Relaxed structures: P21/c Pt5Se4(001) on Pm-3m CoAl(110)

3 cells of Pt5Se4(001) on 8 of CoAl(110), with [1-10] along [1-10]; the film is strained by −0.8% and −1.5% in the plane and +1.3% along its normal. The learned potential PET-MAD placed the film on the substrate, for up to three pairs of terminations. DFT then relaxed up to 6 Å on each side of the interface, with the rest of the substrate held and the rest of the film rigid, and the same atoms of each slab alone.

The interface (48 Al, 48 Co, 45 Pt and 36 Se atoms), relaxed in r2SCAN+rVV10:
177
Lattice="0 7.9663 0 -11.266 0 0 0 0 40.32" pbc="T T F"
Al -9.857 0.005 6.806
Al -7.041 0.005 6.806
Al -4.224 0.005 6.806
Al -1.408 0.005 6.806
Al -9.857 3.988 6.806
Al -7.041 3.988 6.806
Al -4.224 3.988 6.806
Al -1.408 3.988 6.806
Co -8.449 1.994 6.965
Co -5.632 1.994 6.965
Co -2.816 1.994 6.965
Co 0.001 1.994 6.965
Co -8.449 5.978 6.965
Co -5.632 5.978 6.965
Co -2.816 5.978 6.965
Co 0.001 5.978 6.965
Co -8.449 -0.001 8.902
Co -5.633 -0.001 8.902
Co -2.816 -0.001 8.902
Co 0 -0.001 8.902
Al -9.858 1.991 8.856
Al -7.041 1.991 8.856
Al -4.225 1.991 8.856
Al -1.408 1.991 8.856
Co -8.449 3.982 8.902
Co -5.633 3.982 8.902
Co -2.816 3.982 8.902
Co 0 3.982 8.902
Al -9.858 5.974 8.856
Al -7.041 5.974 8.856
Al -4.225 5.974 8.856
Al -1.408 5.974 8.856
Al -9.858 0 10.849
Al -7.042 0 10.849
Al -4.225 0 10.849
Al -1.409 0 10.849
Al -9.858 3.983 10.849
Al -7.042 3.983 10.849
Al -4.225 3.983 10.849
Al -1.409 3.983 10.849
Co -8.449 1.992 10.859
Co -5.633 1.992 10.859
Co -2.816 1.992 10.859
Co 0 1.992 10.859
Co -8.449 5.975 10.859
Co -5.633 5.975 10.859
Co -2.816 5.975 10.859
Co 0 5.975 10.859
Co -8.46 0.003 12.838
Al -7.043 1.996 12.829
Al -4.221 1.988 12.838
Co -8.457 3.984 12.848
Co -5.631 3.982 12.834
Al -7.044 5.973 12.828
Al -4.218 5.972 12.833
Co -5.629 7.966 12.833
Al -9.859 1.995 12.852
Al -1.408 1.988 12.856
Co -2.806 3.979 12.851
Co -0.001 3.983 12.868
Al -9.866 5.973 12.853
Al -1.404 5.972 12.858
Co -2.809 7.963 12.855
Co -0.005 7.964 12.865
Al -7.04 0.01 14.797
Co -8.435 2.01 14.815
Co -5.638 1.993 14.793
Co -2.823 1.974 14.835
Co 0.001 1.991 14.847
Al -7.029 3.991 14.833
Al -4.228 3.97 14.823
Co -8.445 5.981 14.797
Co -5.63 5.971 14.779
Co -2.821 5.957 14.824
Al -4.232 7.956 14.839
Al -9.866 0.007 14.859
Al -9.85 3.991 14.887
Al -1.399 3.97 14.888
Co -0.005 5.972 14.879
Al -1.418 7.955 14.897
Co -8.414 0.027 16.714
Co -5.699 0.013 16.732
Al -4.28 1.937 16.807
Al -9.771 2.02 16.814
Al -1.455 1.961 16.85
Co -2.855 3.935 16.765
Co -8.357 4.031 16.808
Co -5.595 3.986 16.763
Al -9.803 5.994 16.84
Al -7.006 6.015 16.769
Al -4.277 5.979 16.794
Co -2.89 7.925 16.843
Al -7.016 2.016 16.857
Co -11.25 3.996 16.929
Al -1.466 5.946 16.881
Co -11.255 7.96 16.895
Pt -11.199 1.989 18.843
Se -7.535 4.788 19.015
Pt -3.706 4.91 18.974
Pt -7.376 7.262 18.951
Se -3.643 2.521 19.158
Se -3.546 7.34 19.157
Se -11.133 7.54 19.19
Se -11.25 4.408 19.265
Se -7.425 1.692 19.367
Pt -1.751 2.088 20.797
Pt -9.352 4.615 20.823
Pt -5.585 4.723 20.78
Pt -9.209 7.3 20.815
Pt -5.441 7.397 20.782
Pt -9.336 1.958 20.879
Pt -5.538 2.044 20.895
Pt -1.831 4.714 20.863
Pt -1.754 7.367 20.855
Se -3.61 1.806 22.422
Se -11.197 2.253 22.407
Se -7.459 4.397 22.392
Se -3.726 4.968 22.366
Se -11.127 7.066 22.43
Se -7.331 7.532 22.358
Pt -7.436 1.986 22.75
Pt -11.188 4.658 22.739
Pt -3.63 7.369 22.729
Pt -11.181 0.678 24.451
Pt -3.67 3.334 24.451
Pt -7.426 5.989 24.451
Se -8.928 1.482 24.828
Se -5.933 2.519 24.765
Se -1.417 4.137 24.828
Se -9.688 5.174 24.765
Se -5.172 6.793 24.828
Se -2.178 7.83 24.765
Pt -3.054 1.573 26.338
Pt -6.809 4.228 26.338
Pt -10.564 6.884 26.338
Pt -5.575 0.662 26.393
Pt -0.556 2.443 26.368
Pt -9.33 3.318 26.393
Pt -4.311 5.099 26.368
Pt -1.82 5.973 26.393
Pt -8.066 7.754 26.368
Se -10.962 0.755 27.906
Se -3.451 3.41 27.906
Se -7.207 6.065 27.906
Se -6.446 2.373 27.969
Se -10.202 5.028 27.969
Se -2.691 7.684 27.969
Pt -8.71 1.561 28.284
Pt -1.199 4.216 28.284
Pt -4.954 6.872 28.284
Pt -1.206 0.227 29.99
Pt -4.961 2.882 29.99
Pt -8.716 5.538 29.99
Se -4.925 0.487 30.322
Se -1.172 2.634 30.323
Se -8.68 3.143 30.322
Se -4.928 5.289 30.323
Se -1.17 5.798 30.322
Se -8.683 7.945 30.323
Pt -10.631 0.221 31.85
Pt -6.766 0.203 31.892
Pt -3.05 0.228 31.921
Pt -10.521 2.859 31.892
Pt -6.806 2.883 31.921
Pt -3.12 2.876 31.85
Pt -10.561 5.538 31.921
Pt -6.876 5.532 31.85
Pt -3.01 5.514 31.892
Se -1.173 0.453 33.495
Se -4.928 3.108 33.495
Se -8.684 5.764 33.495
Pt -8.699 0.211 33.595
Se -8.707 2.611 33.585
Pt -1.188 2.866 33.595
Se -1.196 5.266 33.585
Pt -4.943 5.522 33.595
Se -4.952 7.921 33.585

The strained slab of P21/c Pt5Se4(001) alone (45 Pt and 36 Se atoms), relaxed in r2SCAN+rVV10:
81
Lattice="0 7.9663 0 -11.266 0 0 0 0 28" pbc="T T F"
Se -3.64 2.261 6.747
Se -7.396 4.916 6.747
Se -11.151 7.572 6.747
Pt -11.181 2.007 6.781
Pt -3.67 4.663 6.781
Pt -7.426 7.318 6.781
Se -7.447 1.769 6.854
Se -11.202 4.424 6.854
Se -3.691 7.08 6.854
Pt -5.555 1.991 8.438
Pt -9.31 4.647 8.438
Pt -1.799 7.302 8.438
Pt -9.249 1.986 8.517
Pt -1.828 2.014 8.471
Pt -1.738 4.642 8.517
Pt -5.584 4.67 8.471
Pt -9.339 7.325 8.471
Pt -5.494 7.297 8.517
Se -3.672 1.743 10.036
Se -7.428 4.398 10.036
Se -11.183 7.054 10.036
Se -11.175 2.241 10.054
Se -3.664 4.897 10.054
Se -7.42 7.552 10.054
Pt -7.381 1.998 10.365
Pt -11.137 4.654 10.366
Pt -3.626 7.309 10.365
Pt -11.159 0.664 12.085
Pt -3.648 3.319 12.085
Pt -7.404 5.974 12.085
Se -5.911 2.504 12.399
Se -9.666 5.16 12.399
Se -2.156 7.815 12.399
Se -8.906 1.467 12.462
Se -1.395 4.122 12.462
Se -5.151 6.778 12.462
Pt -5.553 0.648 14.027
Pt -3.032 1.558 13.972
Pt -0.534 2.429 14.002
Pt -9.308 3.303 14.027
Pt -6.787 4.214 13.972
Pt -4.289 5.084 14.002
Pt -1.798 5.959 14.027
Pt -10.542 6.869 13.972
Pt -8.044 7.739 14.002
Se -10.94 0.74 15.54
Se -3.429 3.395 15.54
Se -7.185 6.051 15.54
Se -6.424 2.358 15.603
Se -10.18 5.013 15.603
Se -2.669 7.669 15.603
Pt -8.688 1.546 15.918
Pt -1.177 4.202 15.918
Pt -4.932 6.857 15.918
Pt -1.184 0.212 17.624
Pt -4.939 2.868 17.624
Pt -8.694 5.523 17.624
Se -4.903 0.472 17.956
Se -1.15 2.619 17.957
Se -8.658 3.128 17.956
Se -4.905 5.275 17.957
Se -1.148 5.783 17.956
Se -8.661 7.93 17.957
Pt -10.609 0.206 19.484
Pt -6.743 0.189 19.526
Pt -10.499 2.844 19.526
Pt -3.098 2.862 19.484
Pt -6.854 5.517 19.484
Pt -2.988 5.5 19.526
Pt -3.028 0.213 19.555
Pt -6.784 2.868 19.555
Pt -10.539 5.524 19.555
Se -1.151 0.438 21.129
Se -4.907 3.094 21.129
Se -8.662 5.749 21.129
Pt -8.677 0.197 21.229
Se -8.685 2.596 21.219
Pt -1.166 2.852 21.229
Se -1.174 5.252 21.219
Pt -4.921 5.507 21.229
Se -4.929 7.907 21.219
